Relaxed structures from a DFT study of Hf(MeCp)2Me(OMe) adsorbed on bare β-Mo2N(001)

They can include metastable forms and reference structures, such as a clean host or a free molecule. Learned potentials proposed many of the starting structures, and made any amorphous part.

A slab (C14H20HfMo64N32O), relaxed in r2SCAN+rVV10 with the first 48 atoms held:
132
Lattice="12.0144 0 0 0 12.0144 0 0 0 30" pbc="T T F"
Mo 3.004 0 5
Mo 9.011 0 5
Mo 0 3.004 5
Mo 6.007 3.004 5
Mo 3.004 6.007 5
Mo 9.011 6.007 5
Mo 0 9.011 5
Mo 6.007 9.011 5
N 4.505 1.502 5.111
N 10.513 1.502 5.111
N 1.502 4.505 5.111
N 7.509 4.505 5.111
N 4.505 7.509 5.111
N 10.513 7.509 5.111
N 1.502 10.513 5.111
N 7.509 10.513 5.111
Mo 0 0 5.221
Mo 6.007 0 5.221
Mo 3.004 3.004 5.221
Mo 9.011 3.004 5.221
Mo 0 6.007 5.221
Mo 6.007 6.007 5.221
Mo 3.004 9.011 5.221
Mo 9.011 9.011 5.221
Mo 1.502 1.502 6.975
Mo 7.509 1.502 6.975
Mo 4.505 4.505 6.975
Mo 10.513 4.505 6.975
Mo 1.502 7.509 6.975
Mo 7.509 7.509 6.975
Mo 4.505 10.513 6.975
Mo 10.513 10.513 6.975
N 3.004 0 7.085
N 9.011 0 7.085
N 0 3.004 7.085
N 6.007 3.004 7.085
N 3.004 6.007 7.085
N 9.011 6.007 7.085
N 0 9.011 7.085
N 6.007 9.011 7.085
Mo 4.505 1.502 7.196
Mo 10.513 1.502 7.196
Mo 1.502 4.505 7.196
Mo 7.509 4.505 7.196
Mo 4.505 7.509 7.196
Mo 10.513 7.509 7.196
Mo 1.502 10.513 7.196
Mo 7.509 10.513 7.196
N 4.506 4.508 9.049
N 1.508 1.499 9.066
N 7.498 1.492 9.092
N 10.522 4.504 9.066
Mo 0.024 6.014 9.089
N 1.494 7.517 9.073
N 7.503 7.516 9.065
N 4.472 10.472 9.092
N 10.513 10.511 9.066
Mo 0.003 0.005 9.167
Mo 2.999 3.006 9.16
Mo 9.02 3.014 9.182
Mo 6.01 6.007 9.163
Mo 8.985 9.031 9.181
Mo 5.994 11.994 9.181
Mo 3.013 0.005 9.303
Mo 9.009 0 9.303
Mo 6.006 3.011 9.293
Mo 11.986 2.975 9.283
Mo 3.021 6.012 9.293
Mo 9.027 6.016 9.284
Mo 0.021 9.019 9.339
Mo 2.966 8.968 9.28
Mo 6.013 9.033 9.324
Mo 4.498 1.535 10.941
Mo 10.472 7.507 10.931
Mo 1.484 1.514 11.044
Mo 10.506 1.515 10.962
Mo 4.503 4.489 11.046
Mo 7.518 4.51 10.959
Mo 1.516 4.569 11.017
Mo 4.583 7.494 11.03
Mo 7.591 7.511 11.047
Mo 7.504 10.513 10.969
Mo 7.52 1.553 11.073
Mo 10.459 4.446 11.057
Mo 1.425 10.475 11.091
Mo 10.507 10.519 11.05
Mo 4.565 10.708 11.096
N 11.901 6.033 11.159
Mo 1.632 7.358 11.208
N 11.976 0.047 11.316
N 2.999 2.992 11.308
N 6.056 5.981 11.291
N 6.087 0.088 11.365
N 8.998 2.999 11.395
N 9.008 9.05 11.385
N 3.072 9.051 11.362
H 1.04 4.909 12.947
C 1.816 5.743 13.083
H 11.853 9.623 13.083
O 4.604 7.71 13.153
H 4.882 11.883 13.227
C 0.772 10.162 13.305
H 4.494 4.191 13.354
H 0.199 7.242 13.448
C 1.269 7.056 13.491
Hf 3.065 9.103 13.493
H 6.826 9.571 13.475
H 6.592 7.366 13.597
H 0.517 11.168 13.642
H 3.077 3.283 13.846
H 5.51 6.003 13.88
C 5.589 7.087 13.947
C 4.438 11.186 13.93
C 3.656 4.176 14.09
C 2.825 5.405 14.088
H 2.418 0.054 14.227
H 1.079 9.649 14.24
C 6.618 9.942 14.489
C 3.168 11.363 14.549
H 7.185 10.869 14.613
C 1.971 7.467 14.731
C 5.168 10.223 14.682
C 2.859 6.376 15.048
H 5.483 7.391 14.989
H 4.148 4.036 15.055
H 6.999 9.213 15.202
H 1.395 7.93 15.531
C 3.082 10.463 15.621
C 4.308 9.741 15.687
H 3.505 6.346 15.918
H 2.237 10.334 16.281
H 4.55 8.983 16.419

A slab (C14H20HfMo64N32O), relaxed in r2SCAN+rVV10 with the first 48 atoms held:
132
Lattice="12.0144 0 0 0 12.0144 0 0 0 30" pbc="T T F"
Mo 3.004 0 5
Mo 9.011 0 5
Mo 0 3.004 5
Mo 6.007 3.004 5
Mo 3.004 6.007 5
Mo 9.011 6.007 5
Mo 0 9.011 5
Mo 6.007 9.011 5
N 4.505 1.502 5.111
N 10.513 1.502 5.111
N 1.502 4.505 5.111
N 7.509 4.505 5.111
N 4.505 7.509 5.111
N 10.513 7.509 5.111
N 1.502 10.513 5.111
N 7.509 10.513 5.111
Mo 0 0 5.221
Mo 6.007 0 5.221
Mo 3.004 3.004 5.221
Mo 9.011 3.004 5.221
Mo 0 6.007 5.221
Mo 6.007 6.007 5.221
Mo 3.004 9.011 5.221
Mo 9.011 9.011 5.221
Mo 1.502 1.502 6.975
Mo 7.509 1.502 6.975
Mo 4.505 4.505 6.975
Mo 10.513 4.505 6.975
Mo 1.502 7.509 6.975
Mo 7.509 7.509 6.975
Mo 4.505 10.513 6.975
Mo 10.513 10.513 6.975
N 3.004 0 7.085
N 9.011 0 7.085
N 0 3.004 7.085
N 6.007 3.004 7.085
N 3.004 6.007 7.085
N 9.011 6.007 7.085
N 0 9.011 7.085
N 6.007 9.011 7.085
Mo 4.505 1.502 7.196
Mo 10.513 1.502 7.196
Mo 1.502 4.505 7.196
Mo 7.509 4.505 7.196
Mo 4.505 7.509 7.196
Mo 10.513 7.509 7.196
Mo 1.502 10.513 7.196
Mo 7.509 10.513 7.196
N 1.508 1.496 9.072
N 7.499 1.494 9.077
N 4.509 4.503 9.076
N 10.511 4.504 9.086
N 1.508 7.515 9.073
N 7.505 7.511 9.074
N 4.508 10.521 9.059
N 10.51 10.514 9.076
Mo 0.001 0.002 9.181
Mo 3.012 2.994 9.178
Mo 9.005 2.999 9.182
Mo 0.002 6.013 9.184
Mo 6.005 6.008 9.188
Mo 3.018 9.026 9.161
Mo 9.008 9.012 9.184
Mo 5.984 12.002 9.211
Mo 9.015 0.003 9.303
Mo 0 3.005 9.302
Mo 6.003 2.999 9.31
Mo 2.999 6.001 9.297
Mo 9.012 6.006 9.304
Mo 0.005 9.013 9.297
Mo 6.015 9.027 9.322
Mo 3.018 12.01 9.328
Mo 4.502 1.52 11.032
Mo 10.512 1.504 10.969
Mo 1.495 4.511 10.97
Mo 7.508 4.509 10.966
Mo 4.498 7.501 10.96
Mo 10.514 7.506 10.972
Mo 1.492 10.512 10.957
Mo 7.534 10.513 10.988
Mo 1.471 1.5 11.055
Mo 7.556 1.538 11.061
Mo 4.504 4.528 11.062
Mo 10.507 4.503 11.074
Mo 1.465 7.462 11.059
Mo 7.517 7.493 11.059
Mo 4.509 10.47 11.143
Mo 10.545 10.505 11.061
N 2.974 3.032 11.317
N 2.959 8.995 11.283
N 6.043 12.012 11.323
N 12.007 0.008 11.379
N 9.024 3.019 11.384
N 6.012 6.007 11.377
N 11.993 5.992 11.381
N 9.033 8.995 11.352
H 5.327 1.44 13.058
H 3.481 1.53 13.126
H 7.05 10.084 13.126
H 4.126 8.079 13.22
O 4.635 10.093 13.384
H 8.456 11.157 13.478
H 5.859 8.418 13.551
H 2.011 8.893 13.645
H 1.41 11.704 13.596
C 4.419 1.474 13.697
C 4.832 8.74 13.758
C 7.736 10.462 13.918
H 4.509 2.416 14.247
H 8.281 9.585 14.27
H 7.12 1.258 14.486
C 1.872 11.589 14.57
C 1.783 9.006 14.708
H 4.616 8.59 14.823
H 0.705 8.858 14.816
Hf 4.413 11.555 14.83
C 6.958 11.121 15
C 6.755 0.493 15.157
H 2.115 1.687 15.237
C 2.157 10.36 15.208
H 2.285 8.212 15.261
C 2.234 0.634 15.442
C 6.307 10.476 16.087
C 6.015 0.713 16.346
H 6.3 9.412 16.273
C 2.756 10.666 16.454
C 2.775 0.067 16.61
H 5.706 1.673 16.73
C 5.758 11.47 16.931
H 3.079 9.938 17.185
H 3.144 0.609 17.466
H 5.233 11.293 17.856

A slab (C14H20HfMo64N32O), relaxed in r2SCAN+rVV10 with the first 48 atoms held:
132
Lattice="12.0144 0 0 0 12.0144 0 0 0 30" pbc="T T F"
Mo 3.004 0 5
Mo 9.011 0 5
Mo 0 3.004 5
Mo 6.007 3.004 5
Mo 3.004 6.007 5
Mo 9.011 6.007 5
Mo 0 9.011 5
Mo 6.007 9.011 5
N 4.505 1.502 5.111
N 10.513 1.502 5.111
N 1.502 4.505 5.111
N 7.509 4.505 5.111
N 4.505 7.509 5.111
N 10.513 7.509 5.111
N 1.502 10.513 5.111
N 7.509 10.513 5.111
Mo 0 0 5.221
Mo 6.007 0 5.221
Mo 3.004 3.004 5.221
Mo 9.011 3.004 5.221
Mo 0 6.007 5.221
Mo 6.007 6.007 5.221
Mo 3.004 9.011 5.221
Mo 9.011 9.011 5.221
Mo 1.502 1.502 6.975
Mo 7.509 1.502 6.975
Mo 4.505 4.505 6.975
Mo 10.513 4.505 6.975
Mo 1.502 7.509 6.975
Mo 7.509 7.509 6.975
Mo 4.505 10.513 6.975
Mo 10.513 10.513 6.975
N 3.004 0 7.085
N 9.011 0 7.085
N 0 3.004 7.085
N 6.007 3.004 7.085
N 3.004 6.007 7.085
N 9.011 6.007 7.085
N 0 9.011 7.085
N 6.007 9.011 7.085
Mo 4.505 1.502 7.196
Mo 10.513 1.502 7.196
Mo 1.502 4.505 7.196
Mo 7.509 4.505 7.196
Mo 4.505 7.509 7.196
Mo 10.513 7.509 7.196
Mo 1.502 10.513 7.196
Mo 7.509 10.513 7.196
N 1.503 7.51 9.039
N 1.488 1.49 9.077
N 7.503 1.513 9.061
N 4.51 4.511 9.079
N 10.517 4.516 9.071
N 7.514 7.509 9.064
Mo 9.033 9.007 9.125
N 4.489 10.514 9.068
N 10.503 10.505 9.113
Mo 5.982 0.005 9.173
Mo 3.012 3.003 9.172
Mo 9.03 3.012 9.185
Mo 0.015 6.028 9.162
Mo 6.032 6.016 9.183
Mo 2.974 9.003 9.168
Mo 11.986 11.977 9.225
Mo 3.017 0.02 9.301
Mo 9.005 0.026 9.289
Mo 0.01 3.016 9.291
Mo 6 3 9.297
Mo 3.003 5.999 9.303
Mo 9.008 6.009 9.303
Mo 0.02 8.999 9.292
Mo 6.019 9.023 9.291
Mo 1.501 4.492 10.95
Mo 7.513 10.5 10.93
Mo 10.44 1.436 11.008
Mo 4.492 1.5 10.962
Mo 7.483 1.521 11.038
Mo 7.505 4.509 10.964
Mo 4.524 7.508 10.951
Mo 10.515 7.559 11.045
Mo 4.598 10.537 11.049
Mo 1.538 1.593 11.055
Mo 4.497 4.52 11.061
Mo 10.473 4.481 11.053
Mo 1.463 7.534 11.138
Mo 7.436 7.471 11.057
Mo 1.495 10.481 11.076
N 8.982 9.048 11.199
Mo 10.618 10.674 11.194
N 0.121 0.104 11.33
N -0.001 5.95 11.268
N 3.083 8.996 11.27
N 6.027 0.033 11.377
N 3.042 3.035 11.389
N 8.979 3.009 11.366
N 5.995 5.981 11.39
H 9.636 6.949 12.842
H 2.464 11.435 12.802
C 9.803 11.902 12.945
H 9.938 1.007 13.031
O 1.498 7.351 13.236
H 8.746 11.754 13.201
H 0.177 1.041 13.559
H 2.407 5.54 13.604
C 10.227 7.554 13.575
H 9.145 9.507 13.578
C 2.007 10.821 13.605
H 0.014 5.269 13.658
Hf 0.285 8.977 13.658
H 3.4 9.099 13.731
H 10.399 11.561 13.797
H 3.431 6.957 13.873
C 2.407 6.572 13.977
C 9.824 8.838 14.074
C 2.634 9.694 14.201
C 0.499 0.715 14.548
H 10.585 4.837 14.563
C 11.458 5.499 14.56
C 11.006 6.916 14.583
C 1.065 11.352 14.552
H 1.277 1.41 14.883
H 2.128 6.571 15.036
H 11.668 0.812 15.232
C 10.433 9.022 15.319
H 0.05 5.255 15.433
C 1.993 9.431 15.421
C 11.19 7.845 15.622
C 1.039 10.467 15.636
H 10.322 9.889 15.95
H 2.222 8.631 16.108
H 11.741 7.663 16.534
H 0.437 10.592 16.525

A slab (C14H20HfMo64N32O), relaxed in r2SCAN+rVV10 with the first 48 atoms held:
132
Lattice="12.0144 0 0 0 12.0144 0 0 0 30" pbc="T T F"
Mo 3.004 0 5
Mo 9.011 0 5
Mo 0 3.004 5
Mo 6.007 3.004 5
Mo 3.004 6.007 5
Mo 9.011 6.007 5
Mo 0 9.011 5
Mo 6.007 9.011 5
N 4.505 1.502 5.111
N 10.513 1.502 5.111
N 1.502 4.505 5.111
N 7.509 4.505 5.111
N 4.505 7.509 5.111
N 10.513 7.509 5.111
N 1.502 10.513 5.111
N 7.509 10.513 5.111
Mo 0 0 5.221
Mo 6.007 0 5.221
Mo 3.004 3.004 5.221
Mo 9.011 3.004 5.221
Mo 0 6.007 5.221
Mo 6.007 6.007 5.221
Mo 3.004 9.011 5.221
Mo 9.011 9.011 5.221
Mo 1.502 1.502 6.975
Mo 7.509 1.502 6.975
Mo 4.505 4.505 6.975
Mo 10.513 4.505 6.975
Mo 1.502 7.509 6.975
Mo 7.509 7.509 6.975
Mo 4.505 10.513 6.975
Mo 10.513 10.513 6.975
N 3.004 0 7.085
N 9.011 0 7.085
N 0 3.004 7.085
N 6.007 3.004 7.085
N 3.004 6.007 7.085
N 9.011 6.007 7.085
N 0 9.011 7.085
N 6.007 9.011 7.085
Mo 4.505 1.502 7.196
Mo 10.513 1.502 7.196
Mo 1.502 4.505 7.196
Mo 7.509 4.505 7.196
Mo 4.505 7.509 7.196
Mo 10.513 7.509 7.196
Mo 1.502 10.513 7.196
Mo 7.509 10.513 7.196
N 4.508 10.515 9.044
Mo 0.024 0 9.124
N 1.494 1.497 9.108
N 7.494 1.503 9.061
N 4.49 4.495 9.08
N 10.504 4.513 9.061
N 1.506 7.52 9.073
N 7.513 7.514 9.08
N 10.519 10.513 9.063
Mo 5.984 12.008 9.142
Mo 2.972 2.971 9.226
Mo 8.985 3.003 9.174
Mo 0.019 6.01 9.185
Mo 6.013 6.005 9.174
Mo 3.025 9.036 9.181
Mo 9.034 9.018 9.184
Mo 9.025 0.014 9.287
Mo 6.016 3.021 9.299
Mo 12.009 3.034 9.288
Mo 3.01 6.015 9.295
Mo 9.006 6.006 9.297
Mo 6.002 8.998 9.304
Mo 12.008 9.008 9.303
Mo 3.022 12.002 9.29
Mo 10.513 1.493 10.93
Mo 7.519 10.508 10.943
Mo 7.597 1.541 11.044
Mo 1.437 4.44 11.015
Mo 7.495 4.503 10.962
Mo 10.491 4.533 11.038
Mo 4.511 7.489 10.955
Mo 10.51 7.514 10.965
Mo 1.497 10.562 11.049
Mo 4.507 1.455 11.065
Mo 4.543 4.58 11.059
Mo 1.465 7.486 11.055
Mo 7.498 7.524 11.063
Mo 4.442 10.519 11.146
Mo 10.43 10.478 11.054
N 11.977 0.036 11.194
Mo 1.578 1.651 11.191
N 6.076 11.994 11.229
N 3.116 3.091 11.332
N 3.001 8.944 11.293
N 9.033 3.042 11.377
N 6.045 6.03 11.388
N 11.987 6.014 11.368
N 8.996 8.985 11.392
H 5.508 2.254 12.782
H 0.529 9.904 12.769
C 0.736 2.891 12.943
H 0.987 3.992 13.049
H 11.668 2.853 13.126
O 4.521 10.419 13.253
H 2.725 8.075 13.548
C 1.126 10.492 13.517
H 6.883 11.556 13.454
H 0.032 0.427 13.588
C 4.9 1.733 13.559
Hf 3.163 11.939 13.64
H 4.856 8.436 13.738
H 1.217 2.496 13.843
H 3.172 3.124 13.773
H 6.275 9.482 13.809
C 5.2 9.442 14.01
C 0.701 11.75 14.068
C 3.757 2.323 14.191
H 7.591 0.909 14.289
C 6.804 0.149 14.358
C 5.479 0.809 14.48
C 2.257 8.374 14.489
C 1.888 9.815 14.514
H 1.344 7.777 14.596
H 5.019 9.604 15.079
H 7.02 11.537 15.224
H 2.925 8.108 15.309
C 1.286 11.879 15.328
C 3.575 1.692 15.421
C 4.613 0.722 15.582
C 2.06 10.703 15.588
H 1.139 0.687 16.007
H 2.818 1.93 16.148
H 4.777 0.106 16.455
H 2.593 10.483 16.502

A slab (C14H20HfMo64N32O), relaxed in rev-vdW-DF2 with the first 48 atoms held:
132
Lattice="12.0456 0 0 0 12.0456 0 0 0 30.078" pbc="T T F"
Mo 3.012 0 5.013
Mo 9.034 0 5.013
Mo 0 3.012 5.013
Mo 6.023 3.012 5.013
Mo 3.012 6.023 5.013
Mo 9.034 6.023 5.013
Mo 0 9.034 5.013
Mo 6.023 9.034 5.013
N 4.517 1.506 5.124
N 10.54 1.506 5.124
N 1.506 4.517 5.124
N 7.529 4.517 5.124
N 4.517 7.529 5.124
N 10.54 7.529 5.124
N 1.506 10.54 5.124
N 7.529 10.54 5.124
Mo 0 0 5.235
Mo 6.023 0 5.235
Mo 3.012 3.012 5.235
Mo 9.034 3.012 5.235
Mo 0 6.023 5.235
Mo 6.023 6.023 5.235
Mo 3.012 9.034 5.235
Mo 9.034 9.034 5.235
Mo 1.506 1.506 6.993
Mo 7.529 1.506 6.993
Mo 4.517 4.517 6.993
Mo 10.54 4.517 6.993
Mo 1.506 7.529 6.993
Mo 7.529 7.529 6.993
Mo 4.517 10.54 6.993
Mo 10.54 10.54 6.993
N 3.012 0 7.103
N 9.034 0 7.103
N 0 3.012 7.103
N 6.023 3.012 7.103
N 3.012 6.023 7.103
N 9.034 6.023 7.103
N 0 9.034 7.103
N 6.023 9.034 7.103
Mo 4.517 1.506 7.215
Mo 10.54 1.506 7.215
Mo 1.506 4.517 7.215
Mo 7.529 4.517 7.215
Mo 4.517 7.529 7.215
Mo 10.54 7.529 7.215
Mo 1.506 10.54 7.215
Mo 7.529 10.54 7.215
N 1.512 1.507 9.095
N 7.522 1.499 9.11
N 4.518 4.52 9.08
N 10.55 4.517 9.096
N 1.507 7.542 9.088
N 7.525 7.534 9.088
N 4.491 10.514 9.113
N 10.544 10.535 9.094
Mo 0.003 0 9.193
Mo 3.004 3.016 9.194
Mo 9.036 3.014 9.198
Mo 0.031 6.034 9.173
Mo 6.025 6.022 9.189
Mo 9.018 9.046 9.2
Mo 6.02 12.035 9.195
Mo 3.02 0.007 9.317
Mo 9.034 -0.001 9.32
Mo 6.022 3.02 9.316
Mo 12.022 2.989 9.306
Mo 3.022 6.026 9.317
Mo 9.049 6.03 9.307
Mo 2.985 9.008 9.289
Mo 6.023 9.047 9.334
Mo 0.017 9.03 9.359
Mo 4.517 1.528 10.984
Mo 10.532 1.521 11.003
Mo 7.542 4.515 11
Mo 10.502 7.536 10.985
Mo 7.518 10.541 11.005
Mo 1.485 1.5 11.081
Mo 7.521 1.531 11.101
Mo 4.503 4.502 11.084
Mo 10.485 4.461 11.091
Mo 1.527 4.559 11.064
Mo 4.598 7.536 11.067
Mo 7.588 7.526 11.078
Mo 1.461 10.529 11.131
Mo 10.52 10.544 11.084
Mo 4.556 10.688 11.12
Mo 1.566 7.34 11.22
N 12 0.037 11.34
N 3.006 2.986 11.347
N 6.062 5.992 11.317
N 11.913 6.015 11.257
N 6.066 0.048 11.4
N 9.011 2.992 11.407
N 3.024 9.006 11.368
N 9.021 9.064 11.399
H 1.083 4.864 13.025
H 11.991 9.666 13.139
C 1.827 5.73 13.166
O 4.68 7.814 13.187
C 0.868 10.246 13.341
H 4.59 4.276 13.384
H 4.896 0.098 13.506
C 1.255 7.029 13.534
H 0.175 7.205 13.522
Hf 3.235 9.323 13.508
H 6.711 7.594 13.562
H 6.937 9.886 13.594
H 0.584 11.256 13.669
H 3.197 3.328 13.929
H 5.717 6.143 13.852
C 5.729 7.237 13.942
C 3.759 4.251 14.141
C 2.894 5.462 14.126
C 4.483 11.408 14.193
H 1.221 9.751 14.275
H 2.412 0.128 14.53
C 6.7 10.16 14.641
C 2.032 7.548 14.673
C 5.234 10.382 14.84
C 3.194 11.467 14.793
H 7.248 11.091 14.858
C 2.962 6.503 15.023
H 5.643 7.52 15
H 4.28 4.144 15.105
H 7.097 9.373 15.295
H 1.507 8.089 15.468
C 4.373 9.769 15.786
C 3.123 10.449 15.772
H 3.662 6.548 15.859
H 4.636 8.944 16.446
H 2.271 10.229 16.411

A slab (C14H20HfMo64N32O), relaxed in vdW-DF2 with the first 48 atoms held:
132
Lattice="12.3616 0 0 0 12.3616 0 0 0 30.867" pbc="T T F"
Mo 3.091 0 5.144
Mo 9.271 0 5.144
Mo 0 3.091 5.144
Mo 6.181 3.091 5.144
Mo 3.091 6.181 5.144
Mo 9.271 6.181 5.144
Mo 0 9.271 5.144
Mo 6.181 9.271 5.144
N 4.635 1.545 5.259
N 10.817 1.545 5.259
N 1.545 4.635 5.259
N 7.726 4.635 5.259
N 4.635 7.726 5.259
N 10.817 7.726 5.259
N 1.545 10.817 5.259
N 7.726 10.817 5.259
Mo 0 0 5.372
Mo 6.181 0 5.372
Mo 3.091 3.091 5.372
Mo 9.271 3.091 5.372
Mo 0 6.181 5.372
Mo 6.181 6.181 5.372
Mo 3.091 9.271 5.372
Mo 9.271 9.271 5.372
Mo 1.545 1.545 7.177
Mo 7.726 1.545 7.177
Mo 4.635 4.635 7.177
Mo 10.817 4.635 7.177
Mo 1.545 7.726 7.177
Mo 7.726 7.726 7.177
Mo 4.635 10.817 7.177
Mo 10.817 10.817 7.177
N 3.091 0 7.29
N 9.271 0 7.29
N 0 3.091 7.29
N 6.181 3.091 7.29
N 3.091 6.181 7.29
N 9.271 6.181 7.29
N 0 9.271 7.29
N 6.181 9.271 7.29
Mo 4.635 1.545 7.404
Mo 10.817 1.545 7.404
Mo 1.545 4.635 7.404
Mo 7.726 4.635 7.404
Mo 4.635 7.726 7.404
Mo 10.817 7.726 7.404
Mo 1.545 10.817 7.404
Mo 7.726 10.817 7.404
N 1.549 1.545 9.349
N 4.621 4.646 9.345
N 10.842 4.644 9.343
N 7.711 7.736 9.344
N 1.573 7.755 9.341
Mo 6.201 0.009 9.409
N 7.731 1.547 9.359
Mo 3.078 3.101 9.442
Mo 9.28 3.09 9.434
Mo 0.03 6.19 9.412
Mo 6.168 6.19 9.449
Mo 9.267 9.277 9.445
N 4.604 10.783 9.355
N 10.831 10.806 9.353
Mo 0.013 12.353 9.461
Mo 9.297 0.013 9.607
Mo 6.181 3.107 9.599
Mo 12.349 3.068 9.619
Mo 3.067 6.168 9.636
Mo 9.259 6.178 9.585
Mo 3.061 9.246 9.565
Mo 6.165 9.292 9.625
Mo 3.11 12.35 9.611
Mo 0.01 9.255 9.652
Mo 10.816 1.544 11.318
Mo 4.639 1.598 11.289
Mo 7.723 4.635 11.307
Mo 10.771 7.722 11.285
Mo 7.75 10.818 11.292
Mo 1.547 1.487 11.388
Mo 7.727 1.572 11.403
Mo 1.538 4.62 11.388
Mo 4.64 4.632 11.391
Mo 10.701 4.589 11.384
Mo 7.767 7.724 11.383
Mo 4.701 7.756 11.398
Mo 10.798 10.81 11.397
Mo 4.768 11.031 11.435
Mo 1.458 7.539 11.461
Mo 1.557 10.794 11.469
N 3.095 3.067 11.649
N 12.205 6.112 11.554
N 6.221 6.151 11.644
N 12.325 0.016 11.68
N 6.253 0.074 11.723
N 9.24 3.062 11.712
N 3.027 9.163 11.726
N 9.261 9.287 11.706
H 0.208 9.967 13.533
O 4.738 8.038 13.61
H 0.353 4.418 13.737
C 1.287 4.97 13.821
Hf 3.67 9.854 13.772
C 1.16 10.426 13.817
H 0.407 7.061 13.901
C 1.274 6.429 14.054
H 5.593 6.24 14.214
H 7.333 10.302 14.19
H 5.343 0.249 14.292
H 3.542 2.649 14.349
H 6.686 7.642 14.261
H 0.95 11.361 14.336
C 5.66 7.302 14.446
H 1.811 2.349 14.511
C 2.341 4.435 14.65
H 1.508 9.709 14.589
C 2.636 2.975 14.872
C 4.893 11.833 14.886
C 2.302 6.708 14.969
H 2.802 0.2 15.183
C 7.054 10.404 15.246
C 2.976 5.502 15.299
H 2.522 7.676 15.398
C 5.584 10.698 15.419
C 3.559 11.824 15.39
H 5.413 7.457 15.496
H 7.657 11.219 15.657
H 7.342 9.485 15.758
H 2.779 2.764 15.935
H 3.813 5.41 15.979
C 4.655 9.987 16.23
C 3.41 10.676 16.216
H 4.868 9.09 16.792
H 2.522 10.39 16.758

A slab (C14H20HfMo64N32O), relaxed in rev-vdW-DF2 with the first 48 atoms held:
132
Lattice="12.0456 0 0 0 12.0456 0 0 0 30.078" pbc="T T F"
Mo 3.012 0 5.013
Mo 9.034 0 5.013
Mo 0 3.012 5.013
Mo 6.023 3.012 5.013
Mo 3.012 6.023 5.013
Mo 9.034 6.023 5.013
Mo 0 9.034 5.013
Mo 6.023 9.034 5.013
N 4.517 1.506 5.124
N 10.54 1.506 5.124
N 1.506 4.517 5.124
N 7.529 4.517 5.124
N 4.517 7.529 5.124
N 10.54 7.529 5.124
N 1.506 10.54 5.124
N 7.529 10.54 5.124
Mo 0 0 5.235
Mo 6.023 0 5.235
Mo 3.012 3.012 5.235
Mo 9.034 3.012 5.235
Mo 0 6.023 5.235
Mo 6.023 6.023 5.235
Mo 3.012 9.034 5.235
Mo 9.034 9.034 5.235
Mo 1.506 1.506 6.993
Mo 7.529 1.506 6.993
Mo 4.517 4.517 6.993
Mo 10.54 4.517 6.993
Mo 1.506 7.529 6.993
Mo 7.529 7.529 6.993
Mo 4.517 10.54 6.993
Mo 10.54 10.54 6.993
N 3.012 0 7.103
N 9.034 0 7.103
N 0 3.012 7.103
N 6.023 3.012 7.103
N 3.012 6.023 7.103
N 9.034 6.023 7.103
N 0 9.034 7.103
N 6.023 9.034 7.103
Mo 4.517 1.506 7.215
Mo 10.54 1.506 7.215
Mo 1.506 4.517 7.215
Mo 7.529 4.517 7.215
Mo 4.517 7.529 7.215
Mo 10.54 7.529 7.215
Mo 1.506 10.54 7.215
Mo 7.529 10.54 7.215
N 1.506 1.508 9.119
N 7.516 1.508 9.088
N 4.507 4.513 9.098
N 10.533 4.527 9.085
N 1.508 7.539 9.098
N 7.529 7.531 9.104
N 4.518 10.54 9.074
N 10.551 10.546 9.096
Mo 0.039 0.013 9.203
Mo 2.988 2.988 9.221
Mo 9.016 3.011 9.193
Mo 0.019 6.026 9.208
Mo 6.023 6.017 9.199
Mo 9.05 9.037 9.2
Mo 3.024 9.059 9.204
Mo 6.002 12.034 9.183
Mo 9.051 0.015 9.31
Mo 6.024 3.023 9.317
Mo 12.027 3.034 9.304
Mo 3.014 6.029 9.311
Mo 9.029 6.025 9.315
Mo 6.024 9.029 9.323
Mo 12.041 9.035 9.323
Mo 3.03 12.033 9.309
Mo 10.529 1.507 10.986
Mo 7.512 4.516 11.003
Mo 4.522 7.513 10.994
Mo 10.54 7.538 11.005
Mo 7.549 10.532 10.985
Mo 4.515 1.471 11.101
Mo 7.591 1.541 11.075
Mo 1.441 4.445 11.052
Mo 10.512 4.544 11.07
Mo 4.547 4.595 11.088
Mo 1.476 7.49 11.087
Mo 7.524 7.546 11.094
Mo 10.477 10.518 11.088
Mo 1.517 10.578 11.103
Mo 1.506 1.601 11.205
Mo 4.482 10.562 11.183
N 11.995 0.022 11.291
N 3.086 3.064 11.309
N 3.014 8.978 11.313
N 6.096 12.028 11.279
N 9.042 3.044 11.392
N 6.054 6.046 11.405
N 12.016 6.025 11.388
N 9.03 9.014 11.404
H 5.494 2.321 12.8
H 0.573 9.869 12.838
C 0.701 2.899 12.945
H 11.658 2.91 13.138
H 1.02 3.989 13.085
O 4.563 10.468 13.293
H 7.001 11.771 13.513
C 4.874 1.779 13.57
H 2.864 8.099 13.596
C 1.175 10.478 13.577
H 0.011 0.355 13.669
Hf 3.179 11.975 13.681
H 1.173 2.444 13.831
H 3.113 3.149 13.752
H 5.039 8.51 13.807
H 6.399 9.653 13.825
C 5.326 9.546 14.057
C 0.718 11.727 14.14
C 3.709 2.357 14.189
C 6.835 0.289 14.443
C 5.472 0.886 14.521
H 7.588 1.096 14.455
C 2.393 8.39 14.547
C 1.973 9.821 14.57
H 1.497 7.755 14.667
H 5.16 9.722 15.134
H 7.039 11.676 15.299
C 3.534 1.746 15.435
H 3.082 8.151 15.369
C 1.317 11.873 15.398
C 4.597 0.801 15.624
C 2.132 10.718 15.646
H 1.148 0.647 16.087
H 2.763 1.986 16.159
H 4.773 0.208 16.52
H 2.684 10.511 16.561
